Relaxed surfaces of GaAgTe2 (P-4m2)

Miller indices refer to the conventional cell with roughly a = 4.4 Å, c = 6.3 Å. A slab's termination, or an adsorbate's site, needn't be the most stable one. Unless it was free, the lattice is the bulk crystal's, which may come from another functional.

A (001) slab (4 Ag, 4 Ga and 8 Te atoms), relaxed in r2SCAN+rVV10:
16
Lattice="6.0892 0 0 0 6.0892 0 0 0 27.4195" pbc="T T F"
Ag 3.045 0 8.389
Te 4.823 1.778 8.874
Te 1.266 4.311 8.874
Ga 0 0 10.442
Ga 3.045 3.045 10.442
Te 1.541 1.504 12.009
Te 4.548 4.585 12.009
Ag 3.045 0 13.71
Ag 0 3.045 13.71
Te 4.548 1.504 15.41
Te 1.541 4.585 15.41
Ga 0 0 16.978
Ga 3.045 3.045 16.978
Te 1.266 1.778 18.546
Te 4.823 4.311 18.546
Ag 3.045 0 19.03

A (001) slab with Ag2Te4 beyond the crystal's formula (4 Ag, 2 Ga and 8 Te atoms), relaxed in r2SCAN+rVV10:
14
Lattice="6.0892 0 0 0 6.0892 0 0 0 24.3203" pbc="T T F"
Te 2.079 2.079 7.237
Te 4.01 4.01 7.237
Ag 3.045 0 8.815
Ag 0 3.045 8.815
Te 4.577 1.513 10.593
Te 1.513 4.577 10.593
Ga 0 0 12.16
Ga 3.045 3.045 12.16
Te 1.513 1.513 13.727
Te 4.577 4.577 13.727
Ag 3.045 0 15.505
Ag 0 3.045 15.505
Te 4.01 2.079 17.084
Te 2.079 4.01 17.084

A (001) slab with Ag2Te6 beyond the crystal's formula (4 Ag, 2 Ga and 10 Te atoms), relaxed in r2SCAN+rVV10:
16
Lattice="6.0892 0 0 0 6.0892 0 0 0 30.5188" pbc="T T F"
Te 3.039 2.851 8.804
Te 1.428 1.242 10.273
Te 4.648 4.463 10.272
Ag 6.086 2.856 11.959
Ag 3.04 5.9 11.961
Te 4.578 1.319 13.702
Te 1.506 4.391 13.704
Ga 3.046 2.858 15.237
Ga 6.088 5.902 15.282
Te 1.539 1.346 16.815
Te 4.556 4.364 16.817
Ag 0.004 2.855 18.558
Ag 3.048 5.901 18.56
Te 4.486 1.419 20.247
Te 1.617 4.286 20.246
Te 0.006 5.895 21.715

A (001) slab with AgTe4 beyond the crystal's formula (2 Ag, 1 Ga and 6 Te atoms), relaxed in r2SCAN+rVV10:
9
Lattice="4.3057 0 0 0 4.3057 0 0 0 30.5188" pbc="T T F"
Te 2.413 0.844 9.439
Te 0.261 3.079 10.067
Ag 2.405 1.943 11.956
Te 2.427 4.068 13.695
Ga 0.275 4.03 15.259
Te 0.238 1.879 16.824
Ag 2.362 1.901 18.563
Te 1.227 4.045 20.451
Te 3.462 1.893 21.079
